Relaxed structures from a DFT study of an O vacancy near the interface of amorphous Al2O3 on amorphous InGa3Zn2O8

They can include metastable forms and reference structures, such as a clean host or a free molecule. Learned potentials proposed many of the starting structures, and made any amorphous part.

A reaction's end (Al52Ga30H2In10O157Zn20, charge +2), relaxed in r2SCAN:
271
Lattice="11 0 0 0 11 0 0 0 25.3497" pbc="T T T"
Ga 8.435 4.019 0.202
O 7.788 9.466 0.213
O 0.271 9.915 0.195
In 2.542 3.9 0.401
Zn 7.237 0.344 0.601
Zn 3.636 0.698 0.654
O 5.674 7.232 0.774
Ga 9.542 9.337 0.818
Ga 5.546 5.275 0.939
Ga 3.447 7.356 0.955
O 1.442 7.727 1.006
O 3.697 5.495 1.105
O 5.779 3.226 1.199
O 9.023 5.61 1.156
In 0.088 6.167 1.428
O 9.033 2.932 1.562
Zn 10.967 2.853 1.579
O 3.246 10.077 1.627
O 0.324 0.945 1.704
O 2.963 2.272 1.654
Zn 1.381 10.136 1.892
O 8.94 10.652 2.11
O 6.17 0.37 2.219
O 9.804 8.039 2.297
O 0.828 4.368 2.35
Ga 6.046 2.145 2.622
H 8.817 7.969 2.567
O 3.902 7.797 2.722
O 6.019 5.578 2.797
Zn 8.024 5.976 2.82
O 7.433 7.948 3.113
Ga 10.218 0.421 3.201
Ga 5.656 7.437 3.334
Ga 3.813 9.788 3.35
Zn 8.88 3.502 3.371
In 7.296 10.054 3.44
Ga 2.87 2.022 3.455
O 0.857 6.707 3.62
O 0.382 9.918 3.607
O 7.319 2.416 3.908
O 4.656 2.589 3.855
Zn 4.801 4.639 3.949
O 2.915 0.309 4.042
Ga 10.771 8.158 3.974
Ga 1.28 4.713 4.087
Zn 2.732 7.101 4.218
O 5.429 9.494 4.194
O 9.992 1.928 4.286
O 8.733 5.109 4.372
O 1.797 2.891 4.62
O 3.065 5.227 4.609
O 8.715 10.69 4.879
O 2.917 8.867 4.958
O 5.146 7.143 5.133
Zn 1.672 10.397 5.149
Ga 8.258 1.495 5.246
Ga 5.445 2.418 5.577
O 5.891 4.222 5.63
O 10.053 7.998 5.606
O 0.51 4.696 5.795
Ga 4.564 8.753 5.947
O 6.573 1.033 6.006
Zn 10.626 2.944 5.973
In 7.781 4.937 6.283
Zn 4.776 5.833 6.438
O 8.7 2.804 6.538
In 2.408 3.83 6.572
Zn 10.736 6.323 6.613
O 4.013 2.406 6.736
In 9.129 9.567 6.698
O 0.573 10.287 6.664
O 4.501 10.382 6.884
O 7.093 9.143 7.148
O 1.375 7.043 7.382
Ga 6.259 10.759 7.387
O 0.918 2.466 7.468
O 9.22 5.658 7.5
O 6.305 5.991 7.642
O 3.607 5.07 7.744
Ga 0.869 8.719 7.741
Zn 1.441 0.577 7.806
O 4.205 8.007 7.761
O 8.882 0.23 8.091
O 10.129 8.768 8.419
Ga 4.428 1.923 8.457
In 8.045 2.189 8.549
O 6.12 1.177 8.636
Ga 3.834 9.77 8.614
Zn 2.864 6.68 8.713
In 6.191 7.81 8.758
O 3.154 0.703 8.853
O 2.015 9.512 8.889
Ga 5.472 4.822 8.977
O 7.146 3.999 9.066
Ga 0.383 2.745 9.268
Zn 8.798 5.125 9.3
O 5.518 9.748 9.489
O 9.659 3.215 9.561
O 0.277 0.864 9.703
O 4.512 3.292 9.665
O 1.638 3.97 9.818
Ga 9.6 10.948 9.814
Ga 9.523 7.902 9.914
O 4.873 6.301 9.956
O 7.797 7.308 9.952
Zn 1.952 0.043 10.375
O 10.087 6.232 10.379
Zn 6.283 0.247 10.545
O 8.2 1.017 10.556
O 2.119 6.933 10.599
Ga 3.095 3.355 10.837
O 9.819 9.476 10.963
In 0.769 5.407 11.203
O 3.059 9.795 11.289
O 2.454 1.748 11.487
In 9.164 2.609 11.698
Zn 7.862 6.327 11.742
Ga 4.457 6.375 11.768
Ga 2.222 8.301 11.875
O 5.322 1.029 12.034
O 0.016 3.542 12.048
O 3.55 4.685 12.039
O 8.203 4.471 12.126
O 6.098 6.931 12.392
Zn 3.699 0.148 12.536
O 10.298 1.057 12.794
Ga 1.077 1.548 12.771
Ga 9.878 9.124 12.832
O 8.521 7.86 12.945
O 3.506 7.479 12.968
O 0.654 8.346 12.967
O 0.694 5.656 13.297
Ga 6.192 1.871 13.388
O 1.976 0.049 13.469
Ga 6.761 8.26 13.531
O 8.04 2.118 13.609
O 5.995 3.683 13.658
Al 0.161 4.074 13.827
Zn 4.117 4.142 13.77
Al 7.833 4.106 13.822
O 6.579 10.055 13.764
O 1.375 2.795 14.033
Al 0.742 7.088 14.261
O 9.731 10.04 14.421
Ga 9.461 0.956 14.575
O 9.547 4.041 14.578
O 7.514 5.621 14.783
Al 3.772 7.522 14.813
O 4.225 5.721 15.007
O 5.531 1.375 15.101
O 5.797 7.63 15.083
O 3.409 9.329 15.074
Al 2.032 10.485 15.118
O 2.121 6.841 15.275
O 10.366 7.304 15.302
Al 6.499 10.862 15.303
O 3.319 3.45 15.509
Al 5.898 5.802 15.62
Al 8.813 6.505 15.701
Al 1.508 2.522 15.809
Al 2.554 5.154 15.846
O 8.094 0.389 15.903
O 10.575 1.927 15.882
O 0.841 4.31 15.88
Al 9.985 9.01 15.919
O 2.329 0.961 16.03
O 0.713 9.669 16.03
O 8.307 8.227 16.073
Al 4.833 2.719 16.151
Al 9.885 3.61 16.376
O 5.873 4.139 16.48
O 5.783 9.828 16.516
Al 6.634 8.23 16.714
Al 4.112 9.388 16.719
O 8.187 2.905 16.94
O 9.072 5.223 16.927
O 4.115 7.672 16.994
O 6.749 6.386 17.179
Al 7.405 4.45 17.352
Al 8.066 1.246 17.456
O 4.387 1.961 17.643
O 2.649 5.329 17.592
O 2.961 10.212 17.651
O 1.629 2.589 17.761
Al 1.204 9.643 17.763
Al 2.763 1.044 17.894
Al 2.947 7 18.122
O 10.283 9.14 18.121
O 10.414 3.513 18.233
O 6.632 0.661 18.319
Al 1.293 4.36 18.343
O 1.487 7.98 18.252
O 6.952 8.565 18.441
O 9.453 0.852 18.487
Al 0.019 1.837 18.53
O 0.99 0.241 18.58
O 0.232 5.748 18.689
Al 7.358 6.868 18.909
Al 9.567 5.089 19.016
Al 10.851 7.469 18.99
O 7.631 4.777 19.092
O 9.095 6.893 19.114
Al 5.213 1.585 19.184
Al 6.476 10.097 19.315
Al 9.546 10.277 19.332
O 4.836 9.377 19.627
O 3.479 0.966 19.662
O 3.585 6.82 19.742
O 2.04 4.245 20.045
O 6.046 2.926 20.123
O 6.077 6.459 20.072
O 8.039 10.095 20.21
O 0.568 1.937 20.259
Al 1.088 0.187 20.461
Al 6.24 4.721 20.492
O 5.782 0.469 20.607
Al 5.008 7.847 20.582
O 2.205 9.776 20.609
O 0.269 7.553 20.724
Al 3.891 10.5 20.652
O 9.825 4.811 20.813
Al 3.063 5.517 20.784
O 10.533 10.363 20.763
Al 1.44 3.068 21.23
Al 6.626 1.81 21.45
O 4.489 4.639 21.395
Al 1.846 8.169 21.514
Al 0.178 5.887 21.623
O 6.332 8.55 21.643
O 8.327 2.285 21.942
O 1.955 6.3 21.896
O 3.709 8.225 21.853
Al 7.679 9.568 21.857
O 7.267 4.864 22.028
Al 8.861 4.037 22.084
O 2.803 2.455 22.243
O 1.094 0.423 22.281
O 0.607 4.063 22.387
O 4.011 10.944 22.488
Al 4.235 3.412 22.645
Al 10.722 10.2 22.557
O 9.186 9.107 22.706
O 7.186 0.096 22.832
O 5.72 2.458 22.839
Al 2.579 0.844 23.021
O 10.244 6.223 23.082
O 0.913 8.853 23.084
Al 6.685 5.783 23.43
Al 4.393 7.956 23.414
Al 8.487 1.309 23.454
O 5.116 6.409 23.505
Al 5.473 10.826 23.499
Al 9.337 7.569 23.56
O 10.013 0.483 23.855
O 9.314 3.873 23.87
Al 0.08 4.147 24.026
O 7.69 7.135 24.021
O 5.514 9.18 24.127
O 4.136 3.498 24.414
O 3.122 8.149 24.632
O 2.158 0.554 24.686
O 7.594 1.959 24.839
Al 5.799 2.648 24.756
O 6.741 4.627 24.845
Al 1.41 8.623 24.769
O 5.253 0.866 24.926
O 0.531 2.653 24.987
Al 6.666 8.206 25.049
Al 0.419 0.828 25.108
O 0.983 5.19 25.105
H 9.933 7.966 25.097

A reaction's end (Al52Ga30H2In10O157Zn20, charge +2), relaxed in r2SCAN:
271
Lattice="11 0 0 0 11 0 0 0 25.3497" pbc="T T T"
Ga 8.547 4.234 0.194
O 7.908 9.386 0.255
O 0.051 9.795 0.279
In 2.619 3.933 0.444
Zn 7.402 0.304 0.732
Zn 3.532 0.634 0.699
O 5.69 7.243 0.73
Ga 3.595 7.454 0.894
O 1.588 7.863 0.946
Ga 5.578 5.265 0.967
O 9.177 5.805 1.009
O 3.722 5.565 1.091
O 5.72 3.217 1.195
Ga 9.468 9.3 1.198
In 0.3 6.227 1.428
O 9.111 3.094 1.506
O 2.911 2.236 1.647
Zn 0.041 2.833 1.591
O 0.254 0.911 1.716
O 3.174 10.071 1.706
Zn 1.315 9.74 1.95
O 6.142 0.344 2.212
O 8.859 10.725 2.24
O 0.926 4.376 2.328
O 9.957 7.901 2.307
Ga 6.029 2.125 2.604
O 3.981 7.852 2.719
O 6.054 5.553 2.784
Zn 8.397 6.479 2.758
O 7.321 8.076 3.113
Ga 10.241 0.448 3.266
Zn 8.789 3.675 3.288
Ga 5.68 7.339 3.325
Ga 3.817 9.825 3.411
Ga 2.855 2.014 3.466
O 0.95 6.706 3.63
O 0.338 9.889 3.642
In 7.222 10.098 3.596
O 7.358 2.445 3.822
O 4.655 2.573 3.85
Zn 4.836 4.619 3.918
Ga 10.748 8.092 4
O 2.878 0.329 4.096
Ga 1.329 4.738 4.09
Zn 2.826 7.107 4.221
O 10.012 1.998 4.272
O 8.734 5.283 4.266
O 5.365 9.709 4.389
O 1.807 2.919 4.625
O 3.122 5.225 4.619
O 8.745 10.757 4.927
O 2.897 8.874 4.979
O 5.132 7.198 5.127
Ga 8.284 1.583 5.209
Zn 1.637 10.386 5.165
Ga 5.428 2.445 5.583
O 5.917 4.237 5.605
O 10.064 7.994 5.647
O 0.538 4.728 5.797
O 6.596 1.089 5.974
Zn 10.651 2.97 5.951
Ga 4.551 8.815 5.97
In 7.804 5.02 6.201
Zn 4.794 5.859 6.412
O 8.704 2.882 6.508
In 2.419 3.847 6.59
Zn 10.767 6.331 6.659
In 9.174 9.619 6.716
O 0.559 10.294 6.693
O 4.017 2.424 6.752
O 4.498 10.431 6.955
O 7.123 9.195 7.156
Ga 6.276 10.806 7.338
O 1.393 7.05 7.431
O 0.924 2.473 7.463
O 9.218 5.677 7.482
O 6.324 6.017 7.618
O 3.645 5.087 7.737
Zn 1.464 0.585 7.817
O 4.222 8.038 7.768
Ga 0.879 8.727 7.772
O 8.918 0.283 8.096
O 10.137 8.791 8.443
Ga 4.444 1.926 8.47
In 8.052 2.228 8.526
O 6.141 1.183 8.626
Zn 2.907 6.695 8.729
In 6.207 7.836 8.745
Ga 3.858 9.792 8.667
O 3.155 0.735 8.891
O 2.029 9.543 8.895
Ga 5.47 4.84 8.951
O 7.139 4.017 9.086
Ga 0.381 2.753 9.26
Zn 8.781 5.15 9.279
O 9.661 3.237 9.551
O 5.522 9.732 9.558
O 0.28 0.882 9.725
O 4.519 3.304 9.664
O 1.643 3.972 9.811
Ga 9.602 10.969 9.823
O 4.865 6.316 9.94
O 7.801 7.299 9.945
Ga 9.522 7.911 9.925
Zn 1.947 0.053 10.39
O 10.093 6.237 10.368
Zn 6.306 0.246 10.547
O 8.201 1.032 10.559
O 2.132 6.935 10.61
Ga 3.099 3.351 10.83
O 9.806 9.486 10.973
In 0.772 5.407 11.194
O 3.057 9.795 11.29
O 2.466 1.752 11.502
In 9.165 2.615 11.689
Zn 7.854 6.314 11.732
Ga 4.444 6.374 11.753
Ga 2.221 8.305 11.883
O 5.329 1.027 12.034
O 0.018 3.539 12.042
O 3.547 4.684 12.034
O 8.201 4.465 12.129
O 6.09 6.91 12.389
Zn 3.703 0.151 12.53
O 10.293 1.052 12.79
Ga 1.073 1.537 12.764
Ga 9.869 9.115 12.833
O 8.515 7.846 12.942
O 3.505 7.475 12.971
O 0.649 8.341 12.97
O 0.699 5.649 13.291
Ga 6.192 1.862 13.392
O 1.975 0.036 13.463
Ga 6.751 8.242 13.521
O 8.038 2.111 13.613
O 5.991 3.672 13.664
Al 0.167 4.067 13.821
Zn 4.111 4.126 13.76
Al 7.832 4.091 13.819
O 6.566 10.033 13.765
O 1.374 2.78 14.025
Al 0.741 7.079 14.258
O 9.724 10.027 14.424
Ga 9.455 0.944 14.566
O 9.549 4.036 14.57
O 7.51 5.599 14.788
Al 3.765 7.504 14.808
O 4.213 5.701 15.003
O 5.523 1.356 15.102
O 5.789 7.607 15.079
O 3.405 9.31 15.076
Al 2.029 10.467 15.108
O 2.115 6.828 15.279
O 10.363 7.288 15.299
Al 6.489 10.841 15.301
O 3.312 3.429 15.504
Al 5.887 5.775 15.609
Al 8.813 6.486 15.692
Al 1.512 2.505 15.797
Al 2.545 5.134 15.839
O 8.084 0.372 15.895
O 10.573 1.907 15.874
O 0.836 4.294 15.858
Al 9.978 8.992 15.918
O 2.328 0.94 16.025
O 0.713 9.645 16.021
O 8.3 8.204 16.07
Al 4.822 2.696 16.151
Al 9.889 3.593 16.357
O 5.86 4.116 16.474
O 5.779 9.805 16.522
Al 6.625 8.198 16.703
Al 4.105 9.364 16.72
O 8.184 2.894 16.922
O 9.074 5.209 16.929
O 4.107 7.649 16.998
O 6.739 6.356 17.171
Al 7.394 4.434 17.337
Al 8.055 1.238 17.441
O 2.639 5.296 17.589
O 4.378 1.948 17.651
O 2.959 10.193 17.653
O 1.631 2.567 17.751
Al 1.202 9.618 17.751
Al 2.758 1.024 17.889
Al 2.935 6.967 18.116
O 10.269 9.114 18.105
O 10.422 3.491 18.196
O 6.617 0.656 18.303
O 1.482 7.959 18.257
Al 1.297 4.325 18.357
O 6.936 8.526 18.433
O 9.441 0.834 18.469
Al 0.012 1.813 18.503
O 0.977 0.214 18.56
O 0.244 5.724 18.704
Al 7.35 6.827 18.9
Al 9.566 5.05 18.972
Al 10.84 7.448 18.985
O 7.617 4.758 19.077
O 9.09 6.859 19.113
Al 5.205 1.575 19.195
Al 6.45 10.079 19.259
Al 9.525 10.257 19.309
O 4.82 9.354 19.606
O 3.46 0.951 19.668
O 3.588 6.763 19.729
O 6.056 2.898 20.143
O 2.042 4.196 20.069
O 6.082 6.432 20.085
O 0.567 1.911 20.229
O 8.004 10.081 20.172
Al 1.071 0.165 20.438
Al 6.261 4.689 20.504
Al 4.983 7.813 20.547
O 5.762 0.444 20.599
O 2.183 9.758 20.614
Al 3.877 10.474 20.645
O 9.858 4.691 20.723
O 0.24 7.535 20.726
O 10.51 10.348 20.74
Al 3.066 5.479 20.799
Al 1.446 2.994 21.244
O 4.484 4.59 21.413
Al 6.644 1.774 21.47
Al 0.173 5.798 21.53
Al 1.815 8.144 21.528
O 6.282 8.534 21.657
O 3.687 8.192 21.818
Al 7.589 9.625 21.819
O 1.917 6.259 21.877
O 8.33 2.314 21.976
O 7.292 4.86 22.044
Al 8.932 4.083 22.113
O 1.052 0.436 22.257
O 2.781 2.384 22.332
O 0.583 3.991 22.385
Al 10.682 10.213 22.537
O 3.983 10.883 22.494
O 9.12 9.128 22.631
Al 4.228 3.362 22.662
O 7.154 0.142 22.783
O 10.002 6.089 22.831
O 5.708 2.405 22.858
Al 2.53 0.729 23.06
O 0.877 8.868 23.089
Al 9.183 7.499 23.183
Al 4.496 8.024 23.339
Al 6.652 5.757 23.435
Al 8.477 1.34 23.484
O 5.109 6.429 23.472
Al 5.453 10.886 23.515
O 9.978 0.451 23.854
O 9.378 3.755 23.913
O 7.678 7.132 23.974
Al 0.166 3.891 24.054
O 5.628 9.233 24.113
O 4.168 3.546 24.418
O 3.248 8.284 24.579
O 2.011 0.03 24.666
Al 1.611 8.995 24.726
Al 5.766 2.587 24.795
H 10.18 7.733 24.842
O 5.044 0.894 24.903
O 7.514 1.822 24.882
O 6.804 4.664 24.884
O 0.677 2.442 24.964
O 0.965 5.069 25.083
H 9.703 7.188 25.13
Al 6.72 8.222 25.053
Al 0.31 0.663 25.2

A reaction's end (Al52Ga30H2In10O157Zn20, charge +2), relaxed in r2SCAN:
271
Lattice="11 0 0 0 11 0 0 0 25.3497" pbc="T T T"
Ga 8.492 4.192 0.188
O 7.823 9.41 0.263
In 2.594 3.906 0.43
O 0.186 9.944 0.476
Zn 7.454 0.329 0.739
Zn 3.63 0.648 0.686
O 5.661 7.187 0.741
Ga 5.567 5.226 0.968
Ga 3.498 7.364 0.955
O 1.581 7.755 1.011
Ga 9.515 9.18 1.045
O 3.715 5.496 1.129
O 9.105 5.71 1.08
O 5.71 3.189 1.179
In 0.18 6.26 1.343
O 9.005 3.025 1.509
O 2.91 2.222 1.632
Zn 10.944 2.936 1.628
O 3.157 10.044 1.625
O 0.217 1.044 1.819
O 6.13 0.359 2.176
Zn 1.372 10.436 2.173
O 8.862 10.653 2.175
O 0.852 4.452 2.342
O 9.914 7.879 2.35
Ga 5.983 2.121 2.61
O 3.962 7.839 2.74
O 6.011 5.496 2.801
Zn 8.405 6.493 2.784
O 7.271 8.044 3.13
Ga 10.083 0.458 3.315
Zn 8.705 3.696 3.273
Ga 5.653 7.275 3.316
Ga 3.798 9.779 3.355
Ga 2.797 2.053 3.456
In 7.196 10.069 3.512
O 0.935 6.743 3.738
O 0.251 9.972 3.725
O 2.699 0.295 3.903
O 4.598 2.55 3.863
O 7.271 2.479 3.858
Zn 4.764 4.604 3.927
Ga 10.747 8.148 3.985
Ga 1.263 4.807 4.099
O 9.922 2.042 4.295
O 8.697 5.28 4.29
Zn 2.787 7.136 4.265
O 5.327 9.806 4.371
O 1.756 2.953 4.615
O 3.084 5.239 4.662
O 8.671 10.797 4.884
O 2.896 8.922 4.976
O 5.122 7.238 5.129
Ga 8.219 1.625 5.23
Zn 1.609 10.39 5.188
Ga 5.39 2.467 5.594
O 5.857 4.26 5.622
O 10.053 8.055 5.651
O 0.499 4.753 5.821
Zn 10.604 3.006 5.948
Ga 4.561 8.869 5.947
O 6.566 1.139 6.038
In 7.763 5.044 6.201
Zn 4.755 5.899 6.41
O 8.655 2.934 6.527
In 2.387 3.888 6.581
Zn 10.724 6.375 6.629
In 9.129 9.647 6.68
O 0.561 10.341 6.735
O 3.964 2.433 6.754
O 4.477 10.468 6.961
O 7.088 9.213 7.15
Ga 6.257 10.83 7.371
O 0.889 2.515 7.462
O 9.166 5.757 7.479
O 1.32 7.092 7.479
O 6.292 6.03 7.62
O 3.614 5.12 7.745
O 4.204 8.064 7.75
Zn 1.46 0.652 7.813
Ga 0.838 8.779 7.811
O 8.866 0.318 8.045
Ga 4.41 1.942 8.47
In 8.011 2.253 8.52
O 10.089 8.925 8.498
O 6.105 1.204 8.663
Zn 2.879 6.739 8.713
In 6.186 7.848 8.74
Ga 3.833 9.802 8.658
O 3.123 0.749 8.904
Ga 5.438 4.861 8.946
O 2.022 9.524 8.951
O 7.109 4.041 9.118
Ga 0.351 2.776 9.262
Zn 8.758 5.168 9.255
O 9.627 3.253 9.538
O 5.5 9.744 9.551
O 0.259 0.895 9.712
O 4.492 3.325 9.659
Ga 9.604 10.929 9.746
O 1.63 3.992 9.8
O 4.853 6.342 9.942
Ga 9.491 7.94 9.937
O 7.774 7.328 9.962
Zn 1.917 0.06 10.401
O 10.07 6.262 10.355
Zn 6.301 0.246 10.546
O 8.209 0.999 10.535
O 2.129 6.962 10.615
Ga 3.081 3.378 10.828
O 9.806 9.499 10.998
In 0.766 5.449 11.151
O 3.04 9.827 11.327
O 2.461 1.786 11.532
In 9.14 2.575 11.658
Zn 7.865 6.299 11.731
Ga 4.459 6.381 11.754
O 0.006 3.534 11.948
Ga 2.231 8.318 11.897
O 5.344 1.036 12.04
O 3.548 4.698 12.039
O 8.25 4.457 12.156
O 6.106 6.891 12.406
Zn 3.71 0.186 12.53
O 10.318 1.102 12.833
Ga 1.099 1.579 12.817
Ga 9.88 9.105 12.842
O 3.517 7.473 12.975
O 8.537 7.825 12.952
O 0.67 8.342 12.998
O 0.648 5.649 13.273
Ga 6.207 1.861 13.4
O 1.998 0.087 13.495
Ga 6.777 8.229 13.532
O 8.052 2.114 13.623
O 6.009 3.671 13.674
Al 0.063 4.06 13.657
Zn 4.133 4.138 13.754
Al 7.851 4.08 13.837
O 6.593 10.023 13.77
O 1.294 2.877 14.084
Al 0.752 7.06 14.269
O 9.733 10.026 14.425
Ga 9.475 0.946 14.585
O 9.584 4.038 14.606
O 7.537 5.592 14.793
Al 3.787 7.486 14.804
O 4.248 5.692 15.018
O 5.547 1.346 15.105
O 5.809 7.598 15.087
O 3.408 9.291 15.08
Al 2.048 10.471 15.119
O 2.135 6.771 15.278
O 10.387 7.28 15.323
Al 6.519 10.833 15.304
O 3.332 3.417 15.491
Al 5.921 5.766 15.619
Al 8.836 6.474 15.709
Al 1.47 2.491 15.849
O 8.11 0.367 15.906
O 10.581 1.904 15.909
Al 2.605 5.101 15.879
Al 9.989 8.99 15.923
O 2.334 0.948 16.032
O 0.72 9.659 16.012
Al 4.846 2.692 16.144
O 8.316 8.196 16.065
O 0.895 4.265 16.188
Al 9.917 3.589 16.414
O 5.892 4.107 16.487
O 5.803 9.797 16.522
Al 6.649 8.192 16.712
Al 4.129 9.364 16.714
O 8.206 2.881 16.947
O 9.091 5.196 16.943
O 4.146 7.653 17.015
O 6.772 6.347 17.177
Al 7.427 4.424 17.358
Al 8.091 1.223 17.458
O 4.402 1.938 17.639
O 2.75 5.288 17.629
O 2.973 10.19 17.639
Al 1.211 9.624 17.733
O 1.627 2.493 17.819
Al 2.782 1.017 17.901
Al 2.935 6.976 18.073
O 10.274 9.098 18.085
Al 1.27 4.318 18.22
O 1.481 7.952 18.182
O 6.65 0.631 18.305
O 10.398 3.459 18.303
O 6.982 8.515 18.441
O 9.467 0.816 18.496
O 0.979 0.168 18.608
Al 0.033 1.79 18.594
O 0.24 5.715 18.654
Al 7.364 6.811 18.911
Al 10.852 7.429 18.947
O 7.651 4.756 19.107
Al 9.594 5.054 19.06
Al 5.238 1.55 19.17
O 9.105 6.861 19.15
Al 6.512 10.065 19.28
Al 9.572 10.236 19.321
O 4.889 9.328 19.625
O 3.506 0.936 19.656
O 3.364 6.893 19.795
O 2.016 4.154 20.003
O 5.965 6.363 19.967
O 6.103 2.86 20.114
O 8.058 10.099 20.193
O 0.566 1.828 20.326
Al 1.111 0.065 20.469
Al 6.241 4.651 20.479
O 2.292 9.691 20.523
O 5.778 0.417 20.593
O 0.427 7.503 20.644
Al 5.131 7.829 20.599
Al 3.956 10.483 20.643
Al 3.068 5.379 20.724
O 10.548 10.252 20.767
O 9.839 4.835 20.877
Al 2.192 7.915 20.993
Al 1.442 3.004 21.232
O 4.483 4.521 21.339
Al 6.643 1.739 21.463
O 6.501 8.389 21.57
Al 0.249 5.884 21.652
O 3.838 8.195 21.819
Al 7.714 9.536 21.831
O 2.046 6.218 21.872
O 8.34 2.253 21.982
O 7.255 4.84 22.015
Al 8.85 4.003 22.091
O 1.131 0.248 22.28
O 2.767 2.353 22.305
O 0.636 4.036 22.392
O 4.019 10.878 22.487
Al 4.218 3.333 22.645
Al 10.692 10.16 22.582
O 9.172 9.098 22.731
O 7.167 0.066 22.776
O 5.721 2.412 22.828
Al 2.567 0.71 23.072
O 10.443 6.505 23.078
H 0.515 7.912 23.246
Al 6.654 5.747 23.428
Al 4.4 7.918 23.427
O 0.789 8.856 23.405
Al 8.465 1.223 23.469
O 5.075 6.345 23.46
Al 5.476 10.795 23.518
Al 9.296 7.6 23.668
O 10.008 0.432 23.864
O 9.363 3.973 23.854
Al 0.149 3.973 24.044
O 7.672 7.076 24.039
O 5.609 9.126 24.046
O 4.14 3.482 24.4
O 2.049 0.157 24.707
O 3.219 8.282 24.662
O 7.56 1.837 24.84
Al 5.793 2.587 24.763
O 6.755 4.595 24.845
O 5.125 0.858 24.876
O 0.557 2.505 24.986
Al 1.633 9.043 25.044
O 0.999 5.08 25.088
Al 6.689 8.187 25.082
Al 0.317 0.73 25.229
H 9.902 7.954 25.178
